Relaxed structures from a DFT study of V on Ru's site at the coherent twin boundary on (10-11) in Ru (P63/mmc)

They can include metastable forms and reference structures, such as a clean host or a free molecule. Learned potentials proposed many of the starting structures, and made any amorphous part.

A guest at one site (Ru251V), relaxed in r2SCAN:
252
Lattice="0 -9.7272 0 9.465 4.8636 0 0 0 37.0777" pbc="T T T"
Ru 0 -4.649 0.806
Ru 2.704 -4.649 0.806
Ru 5.408 -4.648 0.807
Ru 8.113 -4.647 0.807
Ru 1.352 0.218 0.808
Ru 4.056 0.216 0.807
Ru 6.761 0.216 0.807
Ru 0 -7.268 1.148
Ru 2.704 -7.268 1.148
Ru 1.352 -2.403 1.148
Ru 4.056 -2.403 1.149
Ru 6.762 -2.403 1.147
Ru 5.407 2.461 1.147
Ru 8.114 2.46 1.149
Ru 1.352 -5.772 2.858
Ru 4.055 -5.774 2.856
Ru 6.759 -5.773 2.856
Ru 0 -0.908 2.853
Ru 2.704 -0.908 2.853
Ru 5.41 -0.909 2.856
Ru 8.114 -0.91 2.856
Ru 1.352 -8.395 3.204
Ru -0.001 -3.529 3.2
Ru 2.705 -3.529 3.2
Ru 5.406 -3.531 3.203
Ru 8.112 -3.531 3.202
Ru 4.057 1.332 3.202
Ru 6.763 1.332 3.203
Ru 0.002 -6.909 4.925
Ru 2.702 -6.909 4.925
Ru 5.408 -6.907 4.922
Ru 1.352 -2.043 4.924
Ru 4.054 -2.042 4.918
Ru 6.761 -2.044 4.922
Ru 8.115 2.821 4.918
Ru 1.352 -4.659 5.25
Ru 4.054 -4.657 5.246
Ru 6.764 -4.66 5.243
Ru 9.463 -4.666 5.245
Ru 2.706 0.197 5.245
Ru 5.406 0.203 5.243
Ru 8.115 0.206 5.246
Ru 0.002 -3.169 6.945
Ru 2.702 -3.169 6.945
Ru 5.41 -3.17 6.941
Ru 8.116 -3.164 6.944
Ru 4.053 1.699 6.944
Ru 6.759 1.693 6.941
Ru 1.352 -8.022 6.989
Ru 2.717 -5.746 7.331
Ru 5.411 -5.75 7.333
Ru 1.352 -0.875 7.344
Ru 4.056 -0.884 7.321
Ru 6.758 -0.886 7.333
Ru 9.453 -0.882 7.331
Ru 8.113 3.979 7.321
Ru 0.013 -9.169 9.217
V 1.352 -6.959 9.217
Ru 4.052 -6.941 9.217
Ru 1.352 -4.318 9.217
Ru 4.053 -4.329 9.217
Ru 6.761 -4.317 9.217
Ru 2.71 -2.083 9.217
Ru 5.399 -2.078 9.217
Ru 8.118 -2.077 9.217
Ru 5.409 0.546 9.217
Ru 8.117 0.535 9.217
Ru 2.691 0.558 9.217
Ru 6.77 2.786 9.217
Ru 9.459 2.781 9.217
Ru 2.717 -5.746 11.103
Ru 5.411 -5.75 11.1
Ru 1.352 -0.875 11.09
Ru 4.056 -0.884 11.112
Ru 6.758 -0.886 11.1
Ru 9.453 -0.882 11.103
Ru 8.113 3.979 11.112
Ru 1.352 -8.022 11.444
Ru 0.002 -3.169 11.489
Ru 2.702 -3.169 11.489
Ru 5.41 -3.17 11.492
Ru 8.116 -3.164 11.489
Ru 4.053 1.699 11.489
Ru 6.759 1.693 11.492
Ru 1.352 -4.659 13.184
Ru 4.054 -4.657 13.188
Ru 6.764 -4.66 13.19
Ru 9.463 -4.666 13.188
Ru 2.706 0.197 13.188
Ru 5.406 0.203 13.19
Ru 8.115 0.206 13.188
Ru 0.002 -6.909 13.508
Ru 2.702 -6.909 13.508
Ru 5.408 -6.907 13.511
Ru 1.352 -2.043 13.51
Ru 4.054 -2.042 13.515
Ru 6.761 -2.044 13.511
Ru 8.115 2.821 13.515
Ru 1.352 -8.395 15.229
Ru -0.001 -3.529 15.233
Ru 2.705 -3.529 15.233
Ru 5.406 -3.531 15.23
Ru 8.112 -3.531 15.231
Ru 4.057 1.332 15.231
Ru 6.763 1.332 15.23
Ru 1.352 -5.772 15.576
Ru 4.055 -5.774 15.578
Ru 6.759 -5.773 15.578
Ru 0 -0.908 15.58
Ru 2.704 -0.908 15.58
Ru 5.41 -0.909 15.578
Ru 8.114 -0.91 15.578
Ru 0 -7.268 17.286
Ru 2.704 -7.268 17.286
Ru 1.352 -2.403 17.286
Ru 4.056 -2.403 17.285
Ru 6.762 -2.403 17.287
Ru 5.407 2.461 17.287
Ru 8.114 2.46 17.285
Ru 0 -4.649 17.628
Ru 2.704 -4.649 17.628
Ru 5.408 -4.648 17.626
Ru 8.113 -4.647 17.626
Ru 1.352 0.218 17.626
Ru 4.056 0.216 17.626
Ru 6.761 0.216 17.626
Ru 1.352 -6.138 19.341
Ru 4.057 -6.138 19.34
Ru 6.761 -6.138 19.341
Ru 0 -1.274 19.341
Ru 2.704 -1.274 19.341
Ru 5.409 -1.274 19.341
Ru 8.112 -1.275 19.34
Ru 0 -8.383 19.683
Ru 1.352 -3.52 19.682
Ru 4.056 -3.519 19.682
Ru 6.761 -3.519 19.683
Ru 2.705 1.344 19.683
Ru 5.409 1.345 19.683
Ru 8.113 1.344 19.682
Ru 0 -5.013 21.39
Ru 2.704 -5.013 21.39
Ru 5.408 -5.014 21.39
Ru 8.113 -5.014 21.389
Ru 1.352 -0.15 21.39
Ru 4.056 -0.151 21.389
Ru 6.761 -0.15 21.39
Ru 1.352 -7.256 21.736
Ru 4.056 -7.256 21.735
Ru 0 -2.392 21.736
Ru 2.704 -2.392 21.736
Ru 5.408 -2.392 21.736
Ru 8.113 -2.392 21.735
Ru 6.761 2.471 21.736
Ru 0 -8.742 23.457
Ru 1.352 -3.878 23.457
Ru 4.056 -3.878 23.457
Ru 6.761 -3.878 23.458
Ru 2.704 0.985 23.457
Ru 5.409 0.985 23.458
Ru 8.113 0.985 23.457
Ru 0 -6.125 23.778
Ru 2.704 -6.125 23.778
Ru 5.409 -6.125 23.778
Ru 1.352 -1.261 23.778
Ru 4.057 -1.261 23.778
Ru 6.761 -1.261 23.778
Ru 8.113 3.603 23.778
Ru 1.352 -7.615 25.478
Ru 4.056 -7.615 25.478
Ru 0 -2.751 25.478
Ru 2.704 -2.751 25.478
Ru 5.409 -2.751 25.478
Ru 8.113 -2.751 25.478
Ru 6.761 2.113 25.478
Ru 1.352 -5.036 25.869
Ru 4.057 -5.036 25.868
Ru 6.761 -5.036 25.868
Ru 0 -0.173 25.869
Ru 2.704 -0.173 25.869
Ru 5.408 -0.173 25.868
Ru 8.113 -0.173 25.868
Ru 1.352 -8.706 27.756
Ru 0 -6.466 27.756
Ru 2.704 -6.466 27.756
Ru 5.409 -6.466 27.756
Ru 0 -3.843 27.756
Ru 2.704 -3.843 27.756
Ru 5.408 -3.842 27.756
Ru 8.113 -3.842 27.756
Ru 1.352 -1.602 27.756
Ru 4.056 -1.602 27.756
Ru 6.761 -1.602 27.756
Ru 4.057 1.021 27.756
Ru 6.761 1.021 27.756
Ru 8.113 3.261 27.756
Ru 1.352 -5.036 29.643
Ru 4.057 -5.036 29.643
Ru 6.761 -5.036 29.643
Ru 0 -0.173 29.643
Ru 2.704 -0.173 29.643
Ru 5.408 -0.173 29.643
Ru 8.113 -0.173 29.643
Ru 1.352 -7.615 30.033
Ru 4.056 -7.615 30.033
Ru 0 -2.751 30.033
Ru 2.704 -2.751 30.033
Ru 5.409 -2.751 30.033
Ru 8.113 -2.751 30.033
Ru 6.761 2.113 30.033
Ru 0 -6.125 31.733
Ru 2.704 -6.125 31.733
Ru 5.409 -6.125 31.733
Ru 1.352 -1.261 31.733
Ru 4.057 -1.261 31.733
Ru 6.761 -1.261 31.733
Ru 8.113 3.603 31.733
Ru 0 -8.742 32.054
Ru 1.352 -3.878 32.054
Ru 4.056 -3.878 32.054
Ru 6.761 -3.878 32.054
Ru 2.704 0.985 32.054
Ru 5.409 0.985 32.054
Ru 8.113 0.985 32.054
Ru 1.352 -7.256 33.775
Ru 4.056 -7.256 33.776
Ru 0 -2.392 33.775
Ru 2.704 -2.392 33.775
Ru 5.408 -2.392 33.775
Ru 8.113 -2.392 33.776
Ru 6.761 2.471 33.775
Ru 0 -5.013 34.121
Ru 2.704 -5.013 34.121
Ru 5.408 -5.014 34.121
Ru 8.113 -5.014 34.122
Ru 1.352 -0.15 34.121
Ru 4.056 -0.151 34.122
Ru 6.761 -0.15 34.121
Ru 0 -8.383 35.829
Ru 1.352 -3.52 35.829
Ru 4.056 -3.519 35.83
Ru 6.761 -3.519 35.829
Ru 2.705 1.344 35.829
Ru 5.409 1.345 35.829
Ru 8.113 1.344 35.83
Ru 1.352 -6.138 36.17
Ru 4.057 -6.138 36.171
Ru 6.761 -6.138 36.17
Ru 0 -1.274 36.17
Ru 2.704 -1.274 36.17
Ru 5.409 -1.274 36.17
Ru 8.112 -1.275 36.171

A guest at one site (Ru251V), relaxed in r2SCAN:
252
Lattice="0 -9.7272 0 9.465 4.8636 0 0 0 37.0777" pbc="T T T"
Ru 0 -4.648 0.804
Ru 2.704 -4.647 0.803
Ru 5.409 -4.648 0.804
Ru 8.113 -4.648 0.803
Ru 1.352 0.216 0.804
Ru 4.056 0.216 0.804
Ru 6.76 0.216 0.803
Ru 0.001 -7.267 1.144
Ru 2.704 -7.266 1.145
Ru 1.352 -2.403 1.145
Ru 4.056 -2.403 1.145
Ru 6.761 -2.404 1.145
Ru 5.408 2.46 1.144
Ru 8.112 2.46 1.145
Ru 1.352 -5.771 2.85
Ru 4.056 -5.771 2.85
Ru 6.76 -5.774 2.855
Ru 0 -0.909 2.85
Ru 2.704 -0.907 2.853
Ru 5.409 -0.909 2.85
Ru 8.114 -0.91 2.855
Ru 1.352 -8.393 3.198
Ru 0 -3.531 3.197
Ru 2.704 -3.529 3.2
Ru 5.409 -3.531 3.197
Ru 8.111 -3.531 3.198
Ru 4.057 1.334 3.198
Ru 6.762 1.333 3.198
Ru 2.704 -6.904 4.92
Ru 5.41 -6.907 4.918
Ru 1.353 -2.047 4.914
Ru 4.056 -2.047 4.914
Ru 6.759 -2.046 4.918
Ru 9.463 -2.044 4.918
Ru 8.115 2.818 4.918
Ru -0.001 -9.524 5.239
Ru 1.352 -4.66 5.241
Ru 4.056 -4.66 5.241
Ru 6.762 -4.661 5.242
Ru 2.704 0.205 5.242
Ru 5.409 0.204 5.239
Ru 8.111 0.203 5.242
Ru 1.356 -8.034 6.938
Ru 0.002 -3.173 6.945
Ru 2.704 -3.155 6.94
Ru 5.407 -3.173 6.945
Ru 8.115 -3.169 6.942
Ru 4.052 1.693 6.938
Ru 6.758 1.694 6.942
Ru 2.704 -5.751 7.333
Ru 0.002 -5.748 7.33
Ru 5.406 -5.748 7.33
Ru 1.353 -0.883 7.326
Ru 4.056 -0.883 7.326
Ru 6.761 -0.884 7.329
Ru 8.113 3.98 7.329
Ru 0.01 -9.185 9.217
Ru 1.368 -6.956 9.217
Ru 4.041 -6.956 9.217
Ru 1.339 -4.312 9.217
Ru 4.07 -4.312 9.217
Ru 6.753 -4.317 9.217
Ru 0.004 -2.069 9.217
Ru 2.704 -2.073 9.217
Ru 5.405 -2.069 9.217
Ru 8.116 -2.079 9.217
V 2.704 0.539 9.217
Ru 5.398 0.542 9.217
Ru 8.121 0.547 9.217
Ru 6.758 2.785 9.217
Ru 2.704 -5.751 11.1
Ru 0.002 -5.748 11.104
Ru 5.406 -5.748 11.104
Ru 1.353 -0.883 11.108
Ru 4.056 -0.883 11.108
Ru 6.761 -0.884 11.104
Ru 8.113 3.98 11.104
Ru 1.356 -8.034 11.496
Ru 0.002 -3.173 11.489
Ru 2.704 -3.155 11.494
Ru 5.407 -3.173 11.489
Ru 8.115 -3.169 11.492
Ru 4.052 1.693 11.496
Ru 6.758 1.694 11.492
Ru -0.001 -9.524 13.194
Ru 1.352 -4.66 13.193
Ru 4.056 -4.66 13.193
Ru 6.762 -4.661 13.191
Ru 2.704 0.205 13.191
Ru 5.409 0.204 13.194
Ru 8.111 0.203 13.191
Ru 2.704 -6.904 13.513
Ru 5.41 -6.907 13.515
Ru 1.353 -2.047 13.52
Ru 4.056 -2.047 13.52
Ru 6.759 -2.046 13.515
Ru 9.463 -2.044 13.515
Ru 8.115 2.818 13.515
Ru 1.352 -8.393 15.235
Ru 0 -3.531 15.237
Ru 2.704 -3.529 15.234
Ru 5.409 -3.531 15.237
Ru 8.111 -3.531 15.235
Ru 4.057 1.334 15.235
Ru 6.762 1.333 15.235
Ru 1.352 -5.771 15.583
Ru 4.056 -5.771 15.583
Ru 6.76 -5.774 15.579
Ru 0 -0.909 15.583
Ru 2.704 -0.907 15.581
Ru 5.409 -0.909 15.583
Ru 8.114 -0.91 15.579
Ru 0.001 -7.267 17.289
Ru 2.704 -7.266 17.289
Ru 1.352 -2.403 17.289
Ru 4.056 -2.403 17.289
Ru 6.761 -2.404 17.289
Ru 5.408 2.46 17.289
Ru 8.112 2.46 17.289
Ru 0 -4.648 17.63
Ru 2.704 -4.647 17.63
Ru 5.409 -4.648 17.63
Ru 8.113 -4.648 17.631
Ru 1.352 0.216 17.63
Ru 4.056 0.216 17.63
Ru 6.76 0.216 17.631
Ru 1.352 -6.138 19.343
Ru 4.057 -6.138 19.343
Ru 6.761 -6.138 19.343
Ru 0 -1.275 19.344
Ru 2.704 -1.274 19.343
Ru 5.408 -1.275 19.344
Ru 8.113 -1.274 19.343
Ru -0.001 -8.383 19.684
Ru 1.352 -3.519 19.685
Ru 4.056 -3.519 19.685
Ru 6.76 -3.519 19.685
Ru 2.704 1.344 19.685
Ru 5.409 1.345 19.684
Ru 8.113 1.345 19.685
Ru 0 -5.014 21.392
Ru 2.704 -5.013 21.392
Ru 5.408 -5.014 21.392
Ru 8.113 -5.014 21.392
Ru 1.352 -0.15 21.391
Ru 4.057 -0.15 21.391
Ru 6.761 -0.15 21.392
Ru 1.353 -7.256 21.738
Ru 4.056 -7.256 21.738
Ru 0 -2.392 21.738
Ru 2.704 -2.392 21.738
Ru 5.409 -2.392 21.738
Ru 8.113 -2.392 21.738
Ru 6.76 2.471 21.738
Ru 0 -8.742 23.459
Ru 1.352 -3.878 23.459
Ru 4.057 -3.878 23.459
Ru 6.761 -3.878 23.459
Ru 2.704 0.986 23.459
Ru 5.408 0.985 23.459
Ru 8.113 0.986 23.459
Ru 0 -6.125 23.779
Ru 2.704 -6.125 23.78
Ru 5.409 -6.125 23.779
Ru 1.352 -1.261 23.78
Ru 4.056 -1.261 23.78
Ru 6.761 -1.261 23.78
Ru 8.113 3.603 23.78
Ru 1.352 -7.614 25.479
Ru 4.057 -7.614 25.479
Ru 0 -2.751 25.479
Ru 2.704 -2.751 25.479
Ru 5.408 -2.751 25.479
Ru 8.113 -2.751 25.479
Ru 6.761 2.113 25.479
Ru 1.352 -5.036 25.869
Ru 4.056 -5.036 25.869
Ru 6.761 -5.036 25.869
Ru 0 -0.173 25.869
Ru 2.704 -0.173 25.869
Ru 5.409 -0.173 25.869
Ru 8.113 -0.173 25.869
Ru 1.352 -8.706 27.756
Ru 0 -6.466 27.756
Ru 2.704 -6.466 27.756
Ru 5.408 -6.466 27.756
Ru 0 -3.842 27.756
Ru 2.704 -3.842 27.756
Ru 5.408 -3.842 27.756
Ru 8.113 -3.842 27.756
Ru 1.352 -1.602 27.756
Ru 4.056 -1.602 27.756
Ru 6.761 -1.602 27.756
Ru 4.056 1.021 27.756
Ru 6.761 1.021 27.756
Ru 8.113 3.261 27.756
Ru 1.352 -5.036 29.642
Ru 4.056 -5.036 29.642
Ru 6.761 -5.036 29.642
Ru 0 -0.173 29.642
Ru 2.704 -0.173 29.642
Ru 5.409 -0.173 29.642
Ru 8.113 -0.173 29.642
Ru 1.352 -7.614 30.032
Ru 4.057 -7.614 30.032
Ru 0 -2.751 30.033
Ru 2.704 -2.751 30.032
Ru 5.408 -2.751 30.033
Ru 8.113 -2.751 30.032
Ru 6.761 2.113 30.032
Ru 0 -6.125 31.732
Ru 2.704 -6.125 31.731
Ru 5.409 -6.125 31.732
Ru 1.352 -1.261 31.732
Ru 4.056 -1.261 31.732
Ru 6.761 -1.261 31.732
Ru 8.113 3.603 31.732
Ru 0 -8.742 32.052
Ru 1.352 -3.878 32.052
Ru 4.057 -3.878 32.052
Ru 6.761 -3.878 32.052
Ru 2.704 0.986 32.052
Ru 5.408 0.985 32.052
Ru 8.113 0.986 32.052
Ru 1.353 -7.256 33.773
Ru 4.056 -7.256 33.773
Ru 0 -2.392 33.773
Ru 2.704 -2.392 33.773
Ru 5.409 -2.392 33.773
Ru 8.113 -2.392 33.773
Ru 6.76 2.471 33.773
Ru 0 -5.014 34.119
Ru 2.704 -5.013 34.119
Ru 5.408 -5.014 34.119
Ru 8.113 -5.014 34.119
Ru 1.352 -0.15 34.12
Ru 4.057 -0.15 34.12
Ru 6.761 -0.15 34.119
Ru -0.001 -8.383 35.827
Ru 1.352 -3.519 35.826
Ru 4.056 -3.519 35.826
Ru 6.76 -3.519 35.826
Ru 2.704 1.344 35.826
Ru 5.409 1.345 35.827
Ru 8.113 1.345 35.826
Ru 1.352 -6.138 36.168
Ru 4.057 -6.138 36.168
Ru 6.761 -6.138 36.168
Ru 0 -1.275 36.168
Ru 2.704 -1.274 36.168
Ru 5.408 -1.275 36.168
Ru 8.113 -1.274 36.168

A guest at one site (Ru251V), relaxed in r2SCAN:
252
Lattice="0 -9.7272 0 9.465 4.8636 0 0 0 37.0777" pbc="T T T"
Ru 2.704 -4.65 0.808
Ru 8.113 -4.65 0.806
Ru 0.001 -4.65 0.805
Ru 5.408 -4.65 0.805
Ru 1.352 0.214 0.804
Ru 4.056 0.214 0.804
Ru 6.761 0.213 0.806
Ru -0.001 -7.268 1.147
Ru 2.704 -7.268 1.148
Ru 1.352 -2.405 1.147
Ru 4.056 -2.405 1.147
Ru 6.758 -2.405 1.15
Ru 5.409 2.459 1.147
Ru 8.116 2.458 1.15
Ru 1.353 -5.773 2.856
Ru 4.056 -5.773 2.856
Ru 6.76 -5.771 2.853
Ru 0.002 -0.907 2.855
Ru 2.704 -0.909 2.857
Ru 5.407 -0.907 2.855
Ru 8.113 -0.908 2.853
Ru 1.35 -8.4 3.2
Ru -0.001 -3.529 3.197
Ru 2.704 -3.526 3.203
Ru 5.409 -3.529 3.197
Ru 8.115 -3.531 3.201
Ru 4.059 1.328 3.2
Ru 6.758 1.333 3.201
Ru 0.003 -6.908 4.925
Ru 2.704 -6.909 4.937
Ru 5.405 -6.908 4.925
Ru 1.355 -2.046 4.922
Ru 4.054 -2.046 4.922
Ru 6.761 -2.047 4.92
Ru 8.112 2.817 4.92
Ru 0 -9.527 5.235
Ru 6.758 -4.662 5.242
Ru 5.409 0.2 5.235
Ru 8.115 0.202 5.242
Ru 1.349 -4.668 5.254
Ru 4.06 -4.668 5.254
Ru 2.704 0.212 5.251
Ru 1.351 -8.032 6.941
Ru 5.41 -3.173 6.94
Ru 8.114 -3.17 6.941
Ru 4.057 1.695 6.941
Ru 6.76 1.694 6.941
Ru 9.464 1.69 6.94
Ru 2.704 -3.188 6.959
Ru 0.005 -5.743 7.322
V 2.704 -5.717 7.312
Ru 5.404 -5.743 7.322
Ru 1.346 -0.885 7.335
Ru 4.063 -0.885 7.335
Ru 6.758 -0.883 7.33
Ru 8.116 3.981 7.33
Ru 0.003 -9.181 9.213
Ru 1.37 -6.934 9.204
Ru 4.038 -6.934 9.204
Ru 1.363 -4.311 9.221
Ru 4.045 -4.311 9.221
Ru 6.76 -4.32 9.215
Ru 2.704 -2.075 9.217
Ru 5.412 -2.077 9.214
Ru 8.114 -2.079 9.215
Ru 5.406 0.546 9.213
Ru 8.113 0.543 9.215
Ru 2.704 0.552 9.215
Ru 6.76 2.784 9.215
Ru 9.461 2.786 9.214
Ru 0 -5.75 11.099
Ru 5.409 -5.75 11.099
Ru 2.704 -5.74 11.094
Ru 1.352 -0.886 11.104
Ru 4.056 -0.886 11.104
Ru 6.763 -0.885 11.104
Ru 8.111 3.978 11.104
Ru 1.354 -8.032 11.489
Ru 2.704 -3.165 11.491
Ru 5.41 -3.169 11.492
Ru 8.114 -3.169 11.492
Ru 4.055 1.695 11.489
Ru 6.759 1.694 11.492
Ru 9.464 1.694 11.492
Ru -0.001 -9.523 13.191
Ru 1.352 -4.659 13.192
Ru 4.056 -4.659 13.192
Ru 6.762 -4.661 13.191
Ru 2.704 0.21 13.186
Ru 5.409 0.205 13.191
Ru 8.112 0.202 13.191
Ru 0 -6.906 13.512
Ru 2.704 -6.904 13.511
Ru 5.408 -6.906 13.512
Ru 1.352 -2.04 13.515
Ru 4.056 -2.04 13.515
Ru 6.759 -2.044 13.511
Ru 8.115 2.819 13.511
Ru 1.352 -8.391 15.232
Ru 0.001 -3.529 15.234
Ru 2.704 -3.529 15.233
Ru 5.408 -3.529 15.234
Ru 8.112 -3.529 15.233
Ru 4.057 1.336 15.232
Ru 6.762 1.335 15.233
Ru 1.352 -5.772 15.58
Ru 4.056 -5.772 15.58
Ru 6.76 -5.771 15.58
Ru 0 -0.907 15.579
Ru 2.704 -0.906 15.578
Ru 5.409 -0.907 15.579
Ru 8.114 -0.907 15.58
Ru 0 -7.266 17.287
Ru 2.704 -7.266 17.287
Ru 1.352 -2.402 17.287
Ru 4.057 -2.402 17.287
Ru 6.761 -2.402 17.287
Ru 5.408 2.461 17.287
Ru 8.113 2.461 17.287
Ru 0 -4.647 17.628
Ru 2.704 -4.646 17.629
Ru 5.409 -4.647 17.628
Ru 8.113 -4.647 17.628
Ru 1.352 0.217 17.628
Ru 4.056 0.217 17.628
Ru 6.761 0.217 17.628
Ru 1.352 -6.137 19.342
Ru 4.057 -6.137 19.342
Ru 6.761 -6.137 19.342
Ru 0 -1.274 19.342
Ru 2.704 -1.273 19.342
Ru 5.408 -1.274 19.342
Ru 8.113 -1.273 19.342
Ru 0 -8.382 19.683
Ru 1.352 -3.518 19.683
Ru 4.056 -3.518 19.683
Ru 6.76 -3.518 19.683
Ru 2.704 1.345 19.683
Ru 5.409 1.345 19.683
Ru 8.113 1.346 19.683
Ru 0 -5.013 21.39
Ru 2.704 -5.013 21.391
Ru 5.408 -5.013 21.39
Ru 8.113 -5.013 21.39
Ru 1.352 -0.15 21.39
Ru 4.057 -0.15 21.39
Ru 6.761 -0.149 21.39
Ru 1.352 -7.255 21.737
Ru 4.056 -7.255 21.737
Ru 0 -2.392 21.737
Ru 2.704 -2.392 21.737
Ru 5.409 -2.392 21.737
Ru 8.113 -2.392 21.737
Ru 6.761 2.472 21.737
Ru 0 -8.741 23.458
Ru 1.352 -3.878 23.458
Ru 4.056 -3.878 23.458
Ru 6.761 -3.878 23.458
Ru 2.704 0.986 23.458
Ru 5.408 0.986 23.458
Ru 8.113 0.986 23.458
Ru 0 -6.124 23.779
Ru 2.704 -6.124 23.779
Ru 5.409 -6.124 23.779
Ru 1.352 -1.261 23.779
Ru 4.056 -1.261 23.779
Ru 6.761 -1.261 23.779
Ru 8.113 3.603 23.779
Ru 1.352 -7.614 25.478
Ru 4.056 -7.614 25.478
Ru 0 -2.751 25.478
Ru 2.704 -2.751 25.479
Ru 5.408 -2.751 25.478
Ru 8.113 -2.751 25.478
Ru 6.761 2.113 25.478
Ru 1.352 -5.036 25.869
Ru 4.056 -5.036 25.869
Ru 6.761 -5.036 25.869
Ru 0 -0.173 25.869
Ru 2.704 -0.173 25.869
Ru 5.409 -0.173 25.869
Ru 8.113 -0.173 25.869
Ru 1.352 -8.706 27.756
Ru 0 -6.466 27.755
Ru 2.704 -6.466 27.756
Ru 5.408 -6.466 27.755
Ru 0 -3.843 27.756
Ru 2.704 -3.843 27.756
Ru 5.408 -3.843 27.756
Ru 8.113 -3.843 27.756
Ru 1.352 -1.602 27.756
Ru 4.056 -1.602 27.756
Ru 6.761 -1.602 27.756
Ru 4.057 1.021 27.756
Ru 6.761 1.021 27.756
Ru 8.113 3.261 27.756
Ru 1.352 -5.037 29.643
Ru 4.056 -5.037 29.643
Ru 6.761 -5.037 29.643
Ru 0 -0.173 29.643
Ru 2.704 -0.173 29.642
Ru 5.409 -0.173 29.643
Ru 8.113 -0.173 29.643
Ru 1.352 -7.615 30.033
Ru 4.056 -7.615 30.033
Ru 0 -2.752 30.033
Ru 2.704 -2.752 30.033
Ru 5.408 -2.752 30.033
Ru 8.113 -2.752 30.033
Ru 6.761 2.112 30.033
Ru 0 -6.126 31.733
Ru 2.704 -6.125 31.732
Ru 5.409 -6.126 31.733
Ru 1.352 -1.262 31.733
Ru 4.056 -1.262 31.733
Ru 6.761 -1.262 31.733
Ru 8.113 3.602 31.733
Ru 0 -8.743 32.054
Ru 1.352 -3.879 32.053
Ru 4.056 -3.879 32.053
Ru 6.761 -3.879 32.053
Ru 2.704 0.985 32.053
Ru 5.409 0.984 32.054
Ru 8.113 0.984 32.053
Ru 1.352 -7.257 33.774
Ru 4.056 -7.257 33.774
Ru 0 -2.394 33.775
Ru 2.704 -2.394 33.774
Ru 5.409 -2.394 33.775
Ru 8.113 -2.393 33.774
Ru 6.761 2.47 33.774
Ru 0 -5.015 34.122
Ru 2.704 -5.015 34.12
Ru 5.409 -5.015 34.122
Ru 8.113 -5.015 34.121
Ru 1.352 -0.152 34.122
Ru 4.057 -0.152 34.122
Ru 6.761 -0.151 34.121
Ru 0 -8.384 35.829
Ru 1.352 -3.521 35.828
Ru 4.056 -3.521 35.828
Ru 6.761 -3.52 35.829
Ru 2.704 1.344 35.828
Ru 5.409 1.343 35.829
Ru 8.113 1.343 35.829
Ru 1.352 -6.14 36.17
Ru 4.056 -6.14 36.17
Ru 6.76 -6.139 36.169
Ru 0.001 -1.276 36.17
Ru 2.704 -1.276 36.169
Ru 5.408 -1.276 36.17
Ru 8.114 -1.276 36.169
